Relaxed surfaces of AlNSi4C4 (Cmc21)

Miller indices refer to the conventional cell with roughly a = 3.1 Å, b = 26.6 Å, c = 5.0 Å. A slab's termination, or an adsorbate's site, needn't be the most stable one. Unless it was free, the lattice is the bulk crystal's, which may come from another functional.

A (010) slab (2 Al, 8 C, 2 N and 8 Si atoms), relaxed in r2SCAN with the first 8 atoms held:
20
Lattice="3.0795 0 0 0 5.0443 0 0 0 25.4965" pbc="T T F"
C 0 0.63 10.502
Si 0 2.526 10.523
Si 0 0.017 12.286
C 0 3.159 12.314
C 1.54 0.64 13.147
Si 1.54 2.503 13.167
N 1.54 3.049 14.885
Al 1.54 4.976 14.977
C 0 3.215 7.072
Si 0 4.934 7.216
C 1.54 0.686 7.817
Si 1.54 2.575 7.793
C 1.54 3.142 9.65
Si 1.54 5.028 9.648
Al 0 2.433 15.82
N 0 0.519 15.907
Si 0 0.071 17.7
C 0 3.256 17.712
Si 1.54 2.457 18.253
C 1.54 0.736 18.374

A (010) slab (2 Al, 8 C, 2 N and 8 Si atoms), relaxed in r2SCAN:
20
Lattice="3.0795 0 0 0 5.0443 0 0 0 25.4993" pbc="T T F"
C 0 3.216 7.075
Si 0 4.936 7.214
C 1.54 0.688 7.804
Si 1.54 2.574 7.79
Si 1.54 5.038 9.648
C 1.54 3.149 9.662
C 0 0.638 10.479
Si 0 2.508 10.5
N 0 3.038 12.233
Al 0 4.964 12.317
Al 1.54 2.441 13.182
N 1.54 0.516 13.266
C 1.54 3.161 15.02
Si 1.54 5.03 14.999
C 0 0.627 15.838
Si 0 2.516 15.851
Si 0 0.052 17.709
C 0 3.21 17.696
Si 1.54 2.414 18.285
C 1.54 0.694 18.425

A (150) slab (8 Al, 32 C, 8 N and 32 Si atoms), relaxed in r2SCAN:
80
Lattice="5.0443 0 0 0 15.4011 0 0 0 22.8509" pbc="T T F"
C 0.673 7.676 7.039
C 0.695 1.529 7.07
C 0.693 4.603 7.065
N 0.582 10.85 7.092
C 0.698 13.848 7.072
Si 2.414 1.544 7.232
Si 2.412 4.62 7.223
Si 2.369 7.679 7.245
Al 2.356 10.788 7.181
Si 2.418 13.866 7.253
C 3.212 0.011 7.837
Si 0.056 3.066 7.796
C 3.21 3.086 7.836
Si 0.06 6.146 7.799
N 3.087 9.186 7.794
Al 5.006 9.276 7.785
Si 0.036 12.326 7.813
Si 0.057 15.391 7.798
C 3.209 6.168 7.854
C 3.219 12.352 7.859
C 0.621 3.066 9.647
C 0.623 6.126 9.641
Si 2.511 0.007 9.673
Si 2.505 3.084 9.67
Si 2.476 6.142 9.667
Al 2.428 9.231 9.667
N 0.514 9.312 9.693
C 0.631 12.308 9.652
Si 2.524 12.328 9.673
C 0.626 15.394 9.654
Si 0.01 1.532 10.526
C 3.154 1.549 10.53
Si 0.014 4.608 10.525
C 3.152 4.633 10.538
N 3.039 7.631 10.488
Al 4.97 7.715 10.526
C 3.157 10.814 10.546
Si 5.023 10.799 10.534
Si 0.008 13.857 10.525
C 3.154 13.874 10.532
C 0.632 1.527 12.319
Si 2.53 1.544 12.325
C 0.635 4.587 12.305
Si 2.501 4.602 12.317
Al 2.448 7.686 12.325
C 0.63 10.768 12.313
Si 2.536 10.793 12.326
C 0.632 13.852 12.321
Si 2.532 13.869 12.325
N 0.517 7.77 12.363
C 3.148 0.007 13.197
Si 0.002 3.073 13.178
C 3.153 3.094 13.199
N 3.036 6.089 13.158
Al 4.95 6.17 13.183
C 3.146 9.275 13.21
Si 4.998 9.259 13.184
C 3.143 12.335 13.204
Si 5.027 12.317 13.181
Si 5.033 15.394 13.178
C 0.697 3.049 14.992
Si 2.558 3.076 15.038
C 0.686 9.233 14.997
C 0.688 12.316 15.015
C 0.69 15.39 15.014
Si 2.579 0.01 15.053
Al 2.483 6.125 15.065
N 0.565 6.215 15.056
Si 2.582 9.255 15.052
Si 2.578 12.335 15.055
Si 4.94 1.535 15.598
Si 4.891 7.722 15.606
Si 4.934 10.781 15.628
Si 4.936 13.857 15.619
Al 4.878 4.613 15.67
C 3.22 1.553 15.779
N 3.104 4.551 15.759
C 3.195 7.726 15.812
C 3.215 10.798 15.786
C 3.217 13.872 15.781

A (170) slab (10 Al, 40 C, 10 N and 40 Si atoms), relaxed in r2SCAN with the first 40 atoms held:
100
Lattice="5.0443 0 0 0 17.1492 0 0 0 26.088" pbc="T T F"
C 0.632 0.268 10.811
Si 2.529 0.283 10.824
Si 5.026 12.74 10.991
C 3.163 12.755 11.003
C 0.63 3.304 11.285
Si 2.526 3.321 11.299
Si 0.003 15.763 11.455
C 3.153 15.78 11.468
C 0.64 6.33 11.751
Si 2.503 6.345 11.763
Si 0.007 1.652 11.93
C 3.154 1.668 11.942
Al 2.454 9.396 12.248
N 0.527 9.468 12.306
Si 0.017 4.692 12.407
C 3.159 4.714 12.424
C 0.636 12.435 12.724
Si 2.539 12.457 12.742
N 3.049 7.681 12.842
Al 4.976 7.753 12.901
C 0.632 15.482 13.206
Si 2.529 15.497 13.219
C 3.163 10.819 13.398
Si 5.026 10.804 13.386
C 0.63 1.369 13.681
Si 2.526 1.386 13.694
Si 0.003 13.828 13.85
C 3.153 13.845 13.863
C 0.64 4.395 14.146
Si 2.503 4.41 14.158
Si 0.007 16.866 14.325
C 3.154 16.881 14.338
Al 2.454 7.461 14.644
N 0.527 7.532 14.702
Si 0.017 2.757 14.802
C 3.159 2.779 14.82
C 0.636 10.5 15.12
Si 2.539 10.522 15.137
N 3.049 5.746 15.238
Al 4.976 5.818 15.296
C 0.709 10.199 6.96
Si 2.409 10.124 7.252
N 0.577 13.328 7.574
C 3.261 8.645 7.697
Al 2.352 13.261 7.653
Si 4.999 8.82 7.772
N 3.078 11.589 7.99
Al 5.002 11.663 7.999
C 0.701 16.286 8.028
Si 2.421 16.277 8.211
C 0.704 2.184 8.499
Si 0.036 14.668 8.53
C 3.218 14.689 8.585
Si 2.422 2.175 8.658
Si 0.066 0.551 8.985
C 3.221 0.567 9.021
C 0.701 5.224 8.972
Si 2.422 5.221 9.141
C 0.679 8.237 9.349
Si 2.535 8.26 9.333
Si 0.068 3.59 9.46
C 3.221 3.603 9.493
Al 2.442 11.318 9.871
N 0.517 11.398 9.9
Si 0.049 6.599 9.975
C 3.199 6.646 10.016
C 0.629 14.366 10.342
Si 2.522 14.386 10.37
N 3.048 9.606 10.459
Al 4.978 9.695 10.504
C 0.634 13.561 15.604
Si 2.533 13.557 15.611
C 3.15 8.887 15.782
Si 5.003 8.873 15.752
C 0.672 16.582 16.091
Si 2.559 16.629 16.126
Si 5.036 11.907 16.234
C 3.145 11.913 16.267
C 0.702 2.457 16.585
Si 2.565 2.479 16.628
C 3.188 14.974 16.731
Si 0.029 14.958 16.762
Si 4.944 0.86 16.934
C 3.22 0.854 17.124
Al 2.497 5.486 17.122
N 0.577 5.574 17.141
Al 4.885 3.896 17.5
C 0.691 8.568 17.538
N 3.111 3.822 17.574
Si 2.588 8.581 17.596
Si 4.899 6.981 17.913
C 3.203 6.953 18.112
C 0.689 11.611 18.063
Si 2.58 11.617 18.1
Si 2.459 14.432 18.336
Si 4.94 9.997 18.412
C 0.727 14.627 18.439
C 3.22 9.985 18.574
Si 4.972 13.1 18.868
C 3.248 13.028 19.091

A (130) slab (8 Al, 32 C, 8 N and 32 Si atoms), relaxed in r2SCAN:
80
Lattice="5.0443 0 0 0 14.1161 0 0 0 25.5862" pbc="T T F"
C 0.709 5.717 6.954
Si 2.404 5.82 7.233
C 0.697 2.698 7.62
Al 4.928 7.247 7.644
N 3.133 7.309 7.583
Si 2.417 2.746 7.768
Si 0.067 4.363 8.025
C 3.211 4.385 8.081
C 0.689 13.785 8.222
Si 2.408 13.83 8.377
Si 0.053 1.326 8.631
C 3.207 1.345 8.666
C 0.682 10.747 8.808
Si 2.407 10.802 9.026
Si 0.047 12.411 9.229
N 0.539 7.829 9.321
Al 2.457 7.754 9.254
C 3.201 12.436 9.268
C 0.628 4.69 9.849
Si 2.487 4.715 9.877
Si 0.005 9.444 9.876
C 3.191 9.439 9.921
C 0.618 1.671 10.448
N 3.043 6.328 10.438
Si 2.503 1.695 10.465
Al 4.975 6.406 10.474
Si 0.018 3.361 11.008
C 3.154 3.384 11.019
C 0.618 12.758 11.052
Si 2.506 12.782 11.079
Si 0.007 0.329 11.605
C 3.15 0.351 11.612
C 0.63 9.717 11.653
Si 2.527 9.745 11.675
Al 2.446 6.714 12.206
N 0.521 6.803 12.248
Si 0 11.419 12.212
C 3.146 11.44 12.222
C 0.635 3.671 12.758
Si 2.496 3.684 12.765
C 3.157 8.43 12.828
Si 5.018 8.416 12.821
N 3.043 5.297 13.339
C 0.624 0.661 13.364
Si 2.522 0.681 13.374
Al 4.968 5.387 13.38
Si 0.004 2.355 13.911
C 3.152 2.384 13.933
C 0.627 11.75 13.975
Si 2.53 11.771 13.981
Si 5.028 13.435 14.508
C 3.141 13.459 14.534
C 0.632 8.716 14.567
Si 2.54 8.74 14.578
Al 2.453 5.695 15.112
N 0.521 5.773 15.149
C 3.14 10.43 15.138
Si 5.025 10.405 15.121
C 0.669 2.661 15.665
Si 2.527 2.657 15.711
C 3.15 7.411 15.737
Si 5.009 7.385 15.71
N 3.061 4.271 16.266
Al 4.979 4.346 16.332
C 0.679 13.781 16.318
Si 2.569 13.805 16.357
Si 4.929 1.299 16.56
C 3.204 1.354 16.778
C 0.684 10.756 16.92
Si 2.575 10.775 16.955
Si 4.93 12.386 17.209
C 3.211 12.432 17.364
C 0.688 7.716 17.505
Si 2.589 7.737 17.562
Si 4.94 9.354 17.818
Al 2.406 4.853 17.942
N 0.611 4.792 18.003
C 3.219 9.402 17.966
Si 4.926 6.281 18.354
C 3.231 6.384 18.632
